Relaxed point defects in CaY2Al6 (I41/amd)

Each is one defect in a periodic cell, named by the atoms that it adds and removes. Nearby atoms may have rearranged, and its site needn't be the most stable one. Unless it was free, the lattice is the bulk crystal's, which may come from another functional.

One Ca vacancy (Al48Ca7Y16), relaxed in r2SCAN:
71
Lattice="-2.7911 -2.7911 11.8128 -2.7911 8.3733 11.8128 -8.3733 2.7911 -11.8128" pbc="T T T"
Al -8.376 2.774 -7.835
Y -8.376 1.552 -4.807
Al -5.556 2.773 -3.97
Al -4.206 1.407 -1.951
Al -9.789 1.371 -1.934
Al -6.96 1.369 -1.936
Al -9.789 7 -1.939
Y -5.739 4.189 -1.099
Al -2.791 0.01 0.001
Al -8.376 2.775 0.005
Al -8.377 5.601 0.009
Al -8.373 8.379 0.019
Y -11.159 1.405 0.976
Y -5.587 1.403 0.964
Y -11.158 6.966 0.97
Al -9.788 4.189 1.938
Al -6.96 4.19 1.928
Al -4.207 4.188 1.921
Al -9.786 9.764 1.969
Ca -2.798 1.401 2.943
Ca -8.369 1.391 2.953
Ca -8.379 6.984 2.963
Al -5.583 -0.015 3.946
Al -5.578 2.809 3.938
Al -5.579 5.568 3.945
Al -11.167 2.81 3.968
Al -11.168 5.558 3.979
Al -11.166 8.394 3.986
Y -8.382 4.181 4.931
Y -2.78 4.18 4.937
Y -8.381 9.774 4.942
Al -9.753 1.399 5.901
Al -6.97 1.396 5.89
Al -4.192 1.396 5.888
Al -1.415 1.399 5.897
Al -12.552 6.977 5.922
Al -9.779 6.976 5.923
Al -6.988 6.977 5.905
Y -5.582 -1.404 6.88
Y -5.583 4.198 6.869
Y -11.167 4.039 6.994
Al -2.817 -0.018 7.846
Al -8.349 2.811 7.841
Al -2.813 2.812 7.845
Al -8.386 5.562 7.855
Al -2.781 5.563 7.858
Al -8.384 8.392 7.857
Ca -5.582 1.396 8.859
Ca -11.165 6.978 8.86
Ca -5.58 6.976 8.86
Al -4.167 -1.383 9.865
Al -9.751 4.212 9.873
Al -6.998 4.173 9.861
Al -4.167 4.176 9.862
Y -2.643 1.398 10.725
Y -8.365 6.977 10.839
Y -2.802 6.979 10.85
Al -5.581 0.01 11.796
Al -5.582 2.783 11.797
Al -5.583 5.57 11.816
Al -11.165 8.366 11.829
Y -8.38 4.177 12.782
Al -4.163 1.4 13.74
Al -9.754 6.978 13.773
Al -6.99 6.975 13.764
Al -4.173 6.975 13.774
Ca -5.578 4.182 14.766
Al -8.371 5.594 15.768
Y -5.573 6.984 16.75
Al -6.966 4.187 17.716
Al -5.569 5.603 19.671

One Y vacancy (Al48Ca8Y15), relaxed in r2SCAN:
71
Lattice="-2.7911 -2.7911 11.8128 -2.7911 8.3733 11.8128 -8.3733 2.7911 -11.8128" pbc="T T T"
Al -8.377 2.724 -7.803
Y -8.369 1.388 -4.912
Al -5.579 2.778 -3.979
Ca -8.391 4.184 -2.955
Al -9.753 1.393 -1.972
Al -6.948 1.397 -1.974
Al -4.212 1.397 -1.982
Al -9.802 6.975 -1.925
Y -5.583 4.211 -1.01
Al -8.319 2.806 -0.037
Al -2.846 2.807 -0.039
Al -8.385 5.575 -0.002
Al -8.387 8.379 0.002
Y -5.584 1.395 0.976
Y -11.163 6.981 0.984
Al -6.969 4.168 1.949
Al -4.196 4.168 1.95
Al -9.782 4.233 1.982
Al -9.781 9.721 1.987
Ca -8.566 1.398 2.821
Ca -2.608 1.398 2.829
Ca -8.359 6.978 2.965
Al -5.583 -0.001 3.938
Al -5.582 2.797 3.938
Al -11.169 2.865 4.015
Al -11.166 5.584 3.994
Al -5.585 5.554 3.96
Al -11.167 8.37 3.99
Y -8.381 4.177 4.916
Y -2.785 4.176 4.918
Y -8.38 9.78 4.91
Al -9.771 1.397 5.885
Al -6.983 1.398 5.875
Al -4.18 1.399 5.881
Al -1.401 1.399 5.893
Al -12.562 6.973 5.934
Al -9.774 6.975 5.928
Al -6.974 6.975 5.907
Al -4.187 6.976 5.915
Y -5.59 -1.388 6.867
Y -11.17 4.197 6.921
Y -5.579 4.18 6.885
Al -8.369 2.81 7.847
Al -8.368 8.393 7.84
Al -2.797 -0.014 7.867
Al -2.796 2.803 7.872
Al -8.369 5.564 7.857
Al -2.794 5.569 7.878
Ca -5.567 1.391 8.858
Ca -11.18 6.981 8.881
Ca -5.568 6.983 8.865
Al -4.211 -1.391 9.831
Al -9.762 4.187 9.862
Al -6.98 4.187 9.857
Al -4.16 4.186 9.886
Y -8.374 6.958 10.815
Y -2.792 1.245 10.944
Y -2.795 7.137 10.96
Al -5.571 2.786 11.811
Al -5.57 5.589 11.811
Al -11.11 8.363 11.777
Al -5.635 8.362 11.777
Y -8.372 4.186 12.801
Al -4.177 1.443 13.797
Al -4.179 6.937 13.802
Al -9.76 7 13.766
Al -6.985 6.998 13.766
Ca -5.6 4.187 14.784
Al -8.373 5.609 15.772
Y -5.575 6.989 16.729
Al -5.584 5.599 19.687

One Al vacancy (Al47Ca8Y16), relaxed in r2SCAN:
71
Lattice="-2.7911 -2.7911 11.8128 -2.7911 8.3733 11.8128 -8.3733 2.7911 -11.8128" pbc="T T T"
Al -9.74 4.19 -5.917
Al -7.005 4.19 -5.912
Y -8.375 1.39 -4.878
Al -5.579 2.764 -3.966
Ca -8.37 4.185 -2.961
Al -9.785 1.393 -1.951
Al -9.787 6.976 -1.95
Al -6.959 1.39 -1.948
Al -4.201 1.393 -1.948
Y -5.586 4.189 -0.978
Al -8.374 0.004 0.011
Al -2.794 0.005 0.003
Al -8.376 2.789 0.004
Al -8.372 5.585 0.002
Al -8.384 8.378 0.016
Y -11.163 1.402 0.929
Y -5.581 1.391 0.977
Y -11.163 6.956 0.954
Al -9.787 4.186 1.945
Al -6.962 4.189 1.948
Al -4.201 4.187 1.948
Al -9.804 9.758 1.961
Ca -8.377 1.395 2.956
Ca -2.786 1.395 2.952
Ca -8.384 6.989 2.957
Al -11.163 8.449 3.949
Al -5.584 -0.017 3.955
Al -11.165 2.847 4.001
Al -5.582 2.802 3.954
Al -11.164 5.59 3.953
Al -5.583 5.564 3.953
Y -8.381 4.172 4.919
Y -2.78 4.169 4.914
Y -8.352 9.738 4.93
Al -6.977 1.385 5.913
Al -4.188 1.387 5.909
Al -12.558 6.981 5.909
Al -9.771 6.979 5.911
Al -6.976 6.974 5.909
Al -4.187 6.974 5.908
Y -5.583 -1.396 6.893
Y -11.165 4.223 6.929
Y -5.585 4.188 6.882
Al -2.794 -0.024 7.841
Al -8.386 2.796 7.843
Al -2.78 2.803 7.836
Al -2.798 5.557 7.848
Al -8.371 5.558 7.853
Al -8.372 8.386 7.857
Ca -5.584 1.395 8.859
Ca -11.167 6.977 8.872
Ca -5.58 6.975 8.862
Al -4.174 -1.389 9.861
Al -9.752 4.188 9.87
Al -6.993 4.185 9.864
Al -4.174 4.186 9.855
Y -2.785 1.394 10.822
Y -8.374 6.98 10.827
Y -2.793 6.98 10.841
Al -5.579 0.001 11.812
Al -5.581 2.794 11.808
Al -5.569 5.594 11.822
Y -8.374 4.186 12.796
Al -4.169 1.4 13.757
Al -9.75 6.983 13.761
Al -6.995 6.986 13.756
Al -4.156 6.973 13.771
Ca -5.574 4.196 14.764
Al -8.371 5.6 15.773
Y -5.6 6.951 16.741
Al -5.581 5.597 19.667
